Relaxed structures: amorphous Sn58Zr22Hf14In6 oxide

A learned potential made each cell by melting and quenching, and DFT then relaxed it at 0 K.

A cell of the glass, with its volume free (Hf5In2O65Sn19Zr7), relaxed in r2SCAN+rVV10:
98
Lattice="10.9164 0 0 0 10.9164 0 0 0 10.9164" pbc="T T T"
O 4.834 6.325 0.326
O 0.034 5.692 0.573
O 2.22 8.496 0.579
O 5.053 8.985 0.551
Sn 0.654 1.654 0.769
O 2.376 0.46 0.912
O 6.437 3.364 0.937
O 1.544 3.472 0.854
O 10.269 8.498 0.953
In 6.605 5.547 1.394
O 8.238 1.457 1.507
O 7.709 8.637 1.508
Sn 3.853 7.774 1.602
O 5.351 0.679 1.81
Hf 7.122 10.605 1.885
O 2.642 6.16 2.065
Hf 0.918 4.882 2.342
O 10.815 1.079 2.468
O 8.208 6.192 2.542
Zr 3.494 0.375 2.631
O 5.229 4.535 2.707
Zr 5.966 2.612 2.759
Zr 9.303 8.09 2.777
O 10.24 3.858 3.079
O 0.024 6.552 3.137
O 3.724 9.349 3.066
Sn 9.229 2.099 3.208
O 4.979 7.104 3.213
O 8.624 9.978 3.293
O 7.75 3.478 3.502
O 4.172 2.061 3.566
O 7.002 0.99 3.715
O 2.165 4.142 3.738
Sn 3.759 5.438 3.686
O 0.267 9.031 4.072
O 2.089 0.729 4.153
Hf 8.897 5.165 4.271
O 9.081 7.254 4.673
O 2.796 7.018 4.753
Sn 4.447 8.369 4.786
O 6.423 9.167 4.796
Sn 0.431 10.858 4.841
O 9.628 1.01 4.866
Sn 0.774 7.196 4.931
In 2.908 2.654 5.138
Zr 7.824 10.709 5.137
O 4.289 4.476 5.337
O 10.883 5.353 5.449
O 7.194 5.615 5.382
O 9.017 3.686 5.825
Sn 7.456 7.635 5.826
O 3.581 9.706 5.92
O 1.064 2.406 6.173
O 5.42 7.242 6.17
O 8.826 9.342 6.187
O 3.748 1.495 6.695
Sn 10.802 3.912 6.84
Zr 5.505 5.239 6.797
O 0.63 7.747 6.769
O 7.42 0.84 6.857
O 5.897 3.092 6.914
O 0.32 10.596 6.868
Hf 7.853 2.855 7.25
O 8.53 7.263 7.463
Sn 4.102 10.496 7.605
Zr 10.166 8.737 7.699
O 9.856 2.283 7.818
O 3.788 4.471 7.818
O 7.287 4.724 8.033
Sn 0.697 1.3 8.061
O 6.058 9.4 8.104
Sn 4.4 2.574 8.25
O 10.208 4.957 8.546
O 2.519 0.498 8.633
O 1.348 3.186 8.639
O 5.027 6.474 8.632
Sn 7.166 0.089 8.763
O 5.215 0.796 8.83
O 8.93 9.992 8.924
Sn 8.439 5.997 9.024
O 3.631 9.139 9.094
O 7.566 2.068 9.19
O 0.807 8.912 9.3
O 9.833 7.426 9.549
Sn 5.381 8.175 9.642
Sn 3.87 5.227 9.74
O 1.964 5.882 9.825
O 0.422 0.544 10.048
O 7.28 7.502 9.98
O 4.273 3.321 10.11
Sn 0.544 4.318 10.061
Sn 2.15 10.118 10.157
Hf 8.643 8.849 10.632
O 8.1 4.963 10.721
Sn 0.689 7.42 10.679
O 7.337 10.513 10.762
Zr 8.087 2.913 10.879
O 10.14 2.919 10.87

A cell of the glass, with its volume free (Hf4In2O67Sn20Zr8), relaxed in r2SCAN+rVV10:
101
Lattice="10.8209 0 0 0 10.8209 0 0 0 10.8209" pbc="T T T"
Sn 3.96 2.572 0.224
O 4.651 7.291 0.196
Sn 3.069 9.405 0.181
Sn 6.376 0.481 0.361
O 8.163 1.363 0.401
Zr 6.386 8.157 0.404
O 4.581 4.36 0.682
O 8.274 4.556 0.886
O 4.887 9.801 0.945
Sn 3.419 5.972 0.976
O 10.745 1.007 1.119
O 2.255 1.982 1.127
O 1.642 4.856 1.144
O 2.226 7.802 1.119
O 10.345 8.51 1.312
O 7.337 9.749 1.426
Zr 9.315 10.305 1.39
Zr 9.219 2.659 1.555
O 5.124 1.534 1.658
O 6.597 7.002 2.129
O 2.47 10.322 2.186
Sn 7.191 5.079 2.487
O 0.107 3.13 2.623
Zr 1.084 8.49 2.713
O 8.78 0.845 2.844
Zr 1.205 1.277 2.939
In 4.462 10.719 2.863
O 3.199 5.656 2.984
O 0.219 6.519 2.993
Sn 1.316 4.655 3.116
O 0.016 10.239 3.088
O 8.121 3.37 3.208
O 5.574 4.448 3.347
O 2.556 2.938 3.535
O 3.254 8.227 3.787
O 5.977 9.775 3.969
Sn 4.421 3.162 4.147
In 6.759 7.89 4.085
O 7.883 6.062 4.178
O 8.829 8.618 4.251
O 4.946 1.303 4.515
Sn 9.729 6.691 4.473
Sn 9.398 10.656 4.559
O 2.121 0.431 4.73
O 10.627 1.556 4.681
O 0.838 8.567 4.835
O 9.955 4.584 4.856
Sn 3.436 6.385 4.859
O 1.617 5.407 4.97
Sn 8.646 2.978 5.113
O 5.43 6.687 5.247
O 7.896 1.059 5.32
Sn 2.729 9.398 5.325
Sn 6.155 0.016 5.692
O 4.115 4.407 5.742
O 6.955 3.556 6.245
O 1.514 3.107 6.336
O 10.378 6.706 6.344
O 4.429 9.838 6.257
Hf 0.986 1.141 6.431
O 2.715 7.588 6.385
O 10.267 10.409 6.381
Hf 0.31 4.705 6.536
O 7.338 9.515 6.645
O 9.838 2.846 6.76
Sn 5.985 5.409 6.81
Zr 0.295 8.546 6.912
O 1.923 10.103 7.125
O 2.995 1.542 7.353
O 5.612 0.86 7.462
Sn 3.114 3.551 7.556
O 2.084 5.28 7.615
O 7.695 5.851 7.74
O 4.926 6.549 8.006
Hf 3.846 10.711 8.049
O 5.022 3.849 8.099
Zr 6.526 2.51 8.192
O 9.56 8.493 8.247
O 8.199 1.122 8.338
Sn 3.082 7.055 8.343
Sn 8.12 9.915 8.439
O 0.389 1.275 8.545
O 10.439 4.547 8.497
O 1.165 7.845 8.601
Sn 9.624 2.521 8.75
O 3.619 8.922 9.09
O 7.961 3.57 9.197
Zr 8.544 5.563 9.517
O 2.396 3.188 9.556
O 6.494 9.869 9.665
O 5.567 1.917 9.936
O 3.262 0.578 9.998
O 2.582 5.981 9.953
Sn 0.964 4.765 10.072
Hf 10.628 8.333 10.091
O 7.806 7.242 10.24
O 9.307 9.941 10.171
O 10.383 6.286 10.291
Sn 1.246 1.201 10.367
O 1.183 9.917 10.416
O 10.533 3.064 10.542

A cell of the glass, with its volume free (Hf5In2O65Sn19Zr7), relaxed in r2SCAN+rVV10:
98
Lattice="10.6818 0 0 0 10.6818 0 0 0 10.6818" pbc="T T T"
O 10.091 8.994 0.25
O 0.067 3.734 0.31
Sn 2.542 0.824 0.558
O 6.073 1.476 0.703
Sn 6.523 4.807 0.663
O 7.666 9.73 0.787
Zr 1.229 8.126 1.129
Sn 5.656 10.283 1.122
O 2.627 6.627 1.282
Zr 8.601 7.934 1.32
O 5.225 8.366 1.478
O 9.135 1.348 1.572
O 4.007 3.267 1.745
O 4.96 5.724 1.716
O 1.744 9.925 1.701
O 7.442 6.402 1.927
O 1.754 1.878 2.032
Hf 10.661 2.773 2.009
O 10.396 7.155 2.048
O 3.993 0.623 2.054
O 6.817 3.609 2.273
Sn 3.15 4.915 2.298
Zr 5.316 2.186 2.748
O 1.291 4.39 2.725
Sn 5.819 7.071 3.019
O 6.435 0.286 3.088
O 9.494 4.143 3.083
O 8.944 9.016 3.174
Zr 8.869 0.412 3.521
O 0.022 0.942 3.523
Zr 0.123 5.854 3.519
Zr 2.203 0.512 3.666
O 3.583 9.467 3.826
O 1.596 7.115 3.888
Sn 7.763 4.028 4.085
O 6.601 8.538 4.147
O 3.612 4.558 4.24
O 6.533 5.661 4.405
O 4.379 7.099 4.416
O 4.356 1.219 4.645
O 6.06 3.059 4.617
O 8.476 2.041 4.733
O 9.174 6.497 4.683
Sn 5.3 10.038 4.705
O 1.929 2.133 4.869
O 1.343 9.782 4.946
Sn 8.419 8.288 5.084
Hf 2.713 8.153 5.187
O 0.585 4.924 5.439
Hf 2.263 3.826 5.633
Sn 4.863 5.518 5.622
O 9.072 10.108 5.676
O 8.646 4.303 5.955
O 6.493 0.224 6.107
Sn 5.472 2.027 6.252
O 2.994 6.167 6.388
O 4.144 9.407 6.351
O 4.27 3.719 6.596
Sn 9.879 5.799 6.567
Sn 8.973 2.465 6.678
O 7.149 8.191 6.693
Hf 0.383 9.894 6.716
O 9.876 7.849 6.769
O 10.567 1.269 6.887
O 1.693 8.313 7.038
O 7.116 2.488 7.414
O 5.706 5.686 7.373
O 2.001 3.383 7.614
Zr 7.647 9.993 7.764
O 1.99 0.154 7.891
O 4.606 1.616 8.085
O 8.63 5.888 8.183
Sn 2.357 6.809 8.234
O 10.005 3.258 8.309
O 0.403 5.951 8.279
Sn 6.865 6.902 8.284
Sn 3.968 10.099 8.267
O 9.897 9.785 8.434
Sn 0.995 1.889 8.55
Sn 3.755 3.559 8.74
O 5.958 10.05 8.713
O 3.937 8.024 8.81
Hf 10.007 7.799 8.991
O 8.244 0.883 9.146
O 7.985 8.352 9.115
O 3.24 5.419 9.392
In 6.637 2.166 9.501
Sn 9.638 4.697 9.699
O 1.316 7.821 9.792
O 2.58 2.323 9.867
O 5.357 3.757 9.915
O 6.232 6.441 10.134
O 0.487 0.929 10.282
O 7.929 3.857 10.302
O 3.863 10.302 10.322
O 9.372 6.531 10.524
Sn 9.319 0.155 10.626
In 4.289 7.078 10.648

A cell of the glass, with its volume free (Hf5In2O65Sn19Zr7), relaxed in r2SCAN+rVV10:
98
Lattice="10.732 0 0 0 10.732 0 0 0 10.732" pbc="T T T"
O 6.108 3.461 0.134
O 10.132 0.468 0.53
O 3.516 4.279 0.679
O 4.816 0.808 0.881
Hf 7.681 7.202 0.883
O 3.086 8.859 1.027
O 8.464 5.165 1.11
O 7.563 1.155 1.266
Sn 3.063 0.19 1.428
O 5.763 6.252 1.414
In 7.824 3.207 1.468
O 2.079 2.128 1.681
O 10.061 3.052 1.713
Sn 10.362 5.071 1.739
Sn 1.071 8.417 1.784
O 8.208 9.344 1.76
Sn 0.266 1.383 2.311
O 1.517 5.358 2.303
O 10.264 7.231 2.421
O 1.255 10.315 2.351
Sn 2.985 3.799 2.559
Sn 7.935 0.267 3.001
O 7.547 6.918 3.066
O 4.406 2.684 3.34
O 2.219 7.885 3.331
O 3.813 10.581 3.282
O 3.83 5.493 3.432
Sn 5.726 6.079 3.443
O 7.916 2.474 3.5
O 9.777 0.384 3.63
O 9.51 4.95 3.696
Sn 1.95 6.083 4.197
O 5.166 7.878 4.238
O 6.499 10.49 4.179
Sn 9.174 6.913 4.325
O 1.154 1.678 4.353
O 1.829 4.097 4.384
Sn 3.457 8.995 4.434
Zr 4.931 1.199 4.484
O 6.37 4.607 4.664
Hf 8.411 3.821 5.002
O 0.323 6.906 5.142
O 8.223 8.511 5.217
Sn 10.603 0.761 5.541
Hf 6.287 8.95 5.625
O 6.371 2.04 5.706
O 2.164 9.719 5.72
O 4.63 10.196 5.732
O 2.822 7.067 5.774
O 8.484 5.777 5.886
O 3.592 1.831 6.011
Hf 1.98 3.055 6.047
O 10.181 3.087 5.986
O 10.502 9.533 6.027
O 8.783 0.564 6.342
O 3.625 4.437 6.348
Sn 5.488 3.702 6.459
Zr 1.171 8.173 6.681
O 7.747 3.673 7.05
O 4.997 7.972 6.986
O 1.072 1.352 7.17
Zr 8.906 9.224 7.235
In 3.117 0.199 7.287
O 5.79 5.475 7.339
O 6.858 10.06 7.324
Zr 3.85 6.297 7.488
Zr 7.431 1.477 7.632
O 1.424 4.113 7.76
Sn 7.718 5.741 7.834
O 7.495 7.746 7.75
O 10.218 7.689 7.783
Sn 10.258 3.383 8.038
O 5.644 2.495 8.116
O 1.543 9.686 8.261
O 2.026 7.102 8.359
O 9.52 5.166 8.579
O 9.117 1.936 8.682
Sn 5.863 8.705 8.722
O 4.282 10.037 8.844
O 3.794 4.906 9.038
O 9.333 10.069 9.056
O 3.313 2.124 9.347
Zr 0.373 0.539 9.41
Sn 10.714 6.659 9.443
O 6.862 0.738 9.51
O 4.44 7.368 9.473
O 0.629 2.535 9.637
Zr 2.784 8.744 9.737
Hf 2.263 3.743 9.8
O 6.892 6.053 9.78
Sn 5.194 1.83 9.996
O 2.011 0.003 10.427
O 6.854 8.835 10.433
Sn 5.162 5.275 10.493
O 9.218 7.362 10.49
O 0.676 5.128 10.56
O 0.992 8.012 10.588
Sn 8.19 10.419 10.726

A cell of the glass, with its volume free (Hf4In2O67Sn20Zr8), relaxed in r2SCAN+rVV10:
101
Lattice="10.8087 0 0 0 10.8087 0 0 0 10.8087" pbc="T T T"
Hf 7.323 6.661 0.536
Sn 9.858 9.823 0.472
O 1.196 10.09 0.621
O 3.807 10.785 0.644
Zr 5.026 3.663 0.859
In 2.499 6.12 0.907
O 6.302 1.74 0.961
Hf 0.144 3.358 1.028
O 8.363 8.384 0.965
O 8.428 0.299 1.076
O 8.938 3.06 1.093
O 6.706 4.708 1.176
Sn 2.267 1.023 1.276
Sn 4.524 8.98 1.448
O 5.691 7.403 1.708
O 1.66 4.45 1.912
O 3.671 2.626 1.965
O 0.535 1.626 2.17
O 4.145 5.315 2.282
O 10.42 8.935 2.274
O 8.048 6.273 2.447
O 10.095 4.481 2.594
O 1.448 6.918 2.575
Zr 7.153 0.68 2.746
O 5.61 10.063 2.741
Zr 8.073 4.13 2.787
Sn 8.705 8.116 3.063
O 3.264 8.902 3.084
O 2.705 0.575 3.258
Sn 3.191 3.993 3.43
In 5.725 6.275 3.467
Sn 1.241 8.644 3.542
O 7.865 2.277 3.613
Sn 0.539 5.451 3.746
O 8.331 10.077 3.738
O 6.031 4.214 3.794
Sn 1.027 1.295 4.146
O 5.506 1.365 4.105
O 1.439 3.284 4.168
O 10.1 7.044 4.187
Sn 4.323 10.496 4.265
O 0.376 10.227 4.433
O 7.338 7.478 4.533
O 8.525 4.724 4.795
O 2.337 5.514 4.767
O 10.058 1.745 4.976
O 4.636 7.052 5.092
O 3.799 3.518 5.311
Sn 5.697 2.927 5.383
O 1.406 7.994 5.501
Hf 9.355 10.659 5.475
O 5.94 9.895 5.574
O 10.799 4.742 5.659
O 1.988 1.542 5.893
O 3.281 9.963 5.855
Zr 9.071 6.386 5.958
Zr 9.115 3.226 6.132
O 9.302 8.691 6.098
Sn 6.136 7.978 6.157
Hf 1.681 3.627 6.258
Zr 2.916 6.911 6.342
O 8.044 0.979 6.466
O 7.132 3.452 6.633
O 5.036 1.525 6.842
O 7.267 6.513 6.917
Sn 3.198 0.583 7.238
Sn 0.225 8.807 7.203
O 10.669 10.762 7.156
Sn 6.459 0.144 7.33
O 0.028 2.842 7.404
O 2.422 5.181 7.465
O 10.477 6.885 7.517
O 4.524 7.597 7.5
O 9.068 4.822 7.577
O 5.177 4.576 7.841
O 6.786 9.012 7.894
O 2.518 2.484 8.007
O 2.01 8.223 7.972
Zr 7.105 4.971 8.376
O 4.61 10.445 8.553
Sn 0.63 1.492 8.763
Zr 3.637 4.02 8.78
O 1.976 10.775 8.79
O 6.991 0.754 9.218
Sn 10.415 5.845 9.194
Sn 5.269 8.354 9.154
O 10.48 9.009 9.501
O 7.366 3.446 9.571
O 6.099 6.614 9.693
O 9.891 1.032 9.932
O 8.603 6.058 9.923
Sn 1.694 8.831 9.877
O 4.532 2.502 9.979
O 0.183 4.196 10.019
Sn 5.276 0.644 10.264
O 1.071 6.847 10.308
Sn 8.138 1.888 10.502
O 1.522 2.161 10.612
O 3.78 4.915 10.552
O 3.476 8.078 10.669
O 5.852 9.467 10.726

A cell of the glass, with its volume free (Hf5In2O65Sn19Zr7), relaxed in r2SCAN+rVV10:
98
Lattice="10.6306 0 0 0 10.6306 0 0 0 10.6306" pbc="T T T"
Zr 0.967 7.594 0.074
Sn 6.825 0.299 0.165
O 8.502 3.949 0.285
O 1.887 0.778 0.37
Sn 3.487 4.827 0.589
O 5.411 5.358 0.748
O 7.913 9.133 0.652
O 4.904 0.768 0.776
In 10.428 0.451 0.888
O 1.878 3.582 0.87
Sn 3.381 10.101 0.888
O 4.789 8.311 1.001
Sn 10.454 4.08 1.067
O 2.042 8.7 1.475
O 7.444 6.567 1.554
O 10.4 7.348 1.663
O 7.135 1.372 1.863
O 9.991 2.221 1.97
O 4.052 3.382 2.076
O 3.356 6.215 2.189
Sn 5.504 6.851 2.276
Sn 8.603 8.091 2.312
Hf 5.182 1.759 2.608
O 9.654 9.918 2.633
O 0.865 4.859 2.731
O 9.063 4.503 2.842
O 4.006 10.476 2.933
Sn 8.323 2.629 2.989
O 6.601 8.536 3.012
O 1.643 1.517 3.119
Hf 2.273 3.399 3.174
Zr 2.312 7.672 3.218
O 6.426 3.264 3.333
O 5.649 5.922 4.03
O 1.54 9.466 4.133
O 8.964 7.232 4.224
O 6.24 0.726 4.251
O 3.913 2.221 4.286
Zr 10.221 5.35 4.317
O 4.052 7.961 4.29
Sn 5.431 9.555 4.269
Sn 2.647 0.523 4.517
Zr 10.242 10.406 4.5
O 9.022 1.66 4.639
O 3.248 4.703 4.556
O 1.141 6.837 4.561
Zr 5.193 4.058 4.817
O 1.017 3.629 5.056
O 8.373 10.081 5.416
O 0.854 0.977 5.614
O 9.223 4.12 5.566
O 4.019 10.238 5.616
O 6.392 8.411 5.757
Sn 7.295 1.148 5.948
O 6.661 3.077 5.914
Sn 4.915 7.045 5.985
Sn 8.417 8.163 6.017
O 10.408 8.82 6.075
Sn 2.396 4.484 6.398
O 5.963 5.457 6.412
Hf 10.506 2.547 6.535
Sn 1.447 7.63 6.476
O 3.086 6.403 6.627
O 0.614 5.74 6.722
O 4.187 3.574 6.789
Zr 7.703 4.526 6.882
O 8.581 6.459 7.044
O 5.779 0.931 7.262
O 8.59 1.949 7.304
O 1.967 9.412 7.252
O 1.42 3.327 7.707
O 4.58 8.147 7.662
In 4.049 10.176 7.724
O 8.734 9.14 7.961
O 9.461 4.064 8.12
O 0.329 1.099 8.205
Sn 0.135 9.766 8.181
Sn 5.066 2.582 8.364
Sn 10.159 5.874 8.464
O 0.587 7.613 8.504
O 3.457 1.318 8.577
O 6.916 4.144 8.753
Hf 8.581 2.551 9.336
O 6.269 6.906 9.346
Sn 7.69 8.365 9.449
O 6.094 9.615 9.417
Zr 1.905 2.313 9.577
O 3.716 3.578 9.633
O 6.561 1.96 9.652
Sn 4.481 7.764 9.662
O 3.225 9.324 9.673
O 8.743 6.649 9.755
O 10.565 2.693 10.123
O 2.943 6.503 10.103
O 8.743 0.747 10.223
O 0.091 9.397 10.186
O 0.418 5.54 10.294
Hf 7.201 5.396 10.472
